Relaxed crystal structures

Bi2MgO5 (Pbca), relaxed in HSE06:
{"group": "Pbca", "cell": {"a": 5.494, "b": 15.996, "c": 10.092}, "sites": [["Bi", "8c", 0.1149, 0.248, 0.1388], ["Bi", "8c", 0.1032, 0.0645, 0.8835], ["Mg", "8c", -0.0528, 0.5979, 0.1436], ["O", "8c", 0.024, 0.6789, 0.6893], ["O", "8c", 0.1092, 0.5125, 0.7676], ["O", "8c", 0.1818, 0.6339, 0.005], ["O", "8c", 0.1839, 0.5509, 0.48], ["O", "8c", 0.3196, 0.1704, 0.2715]]}
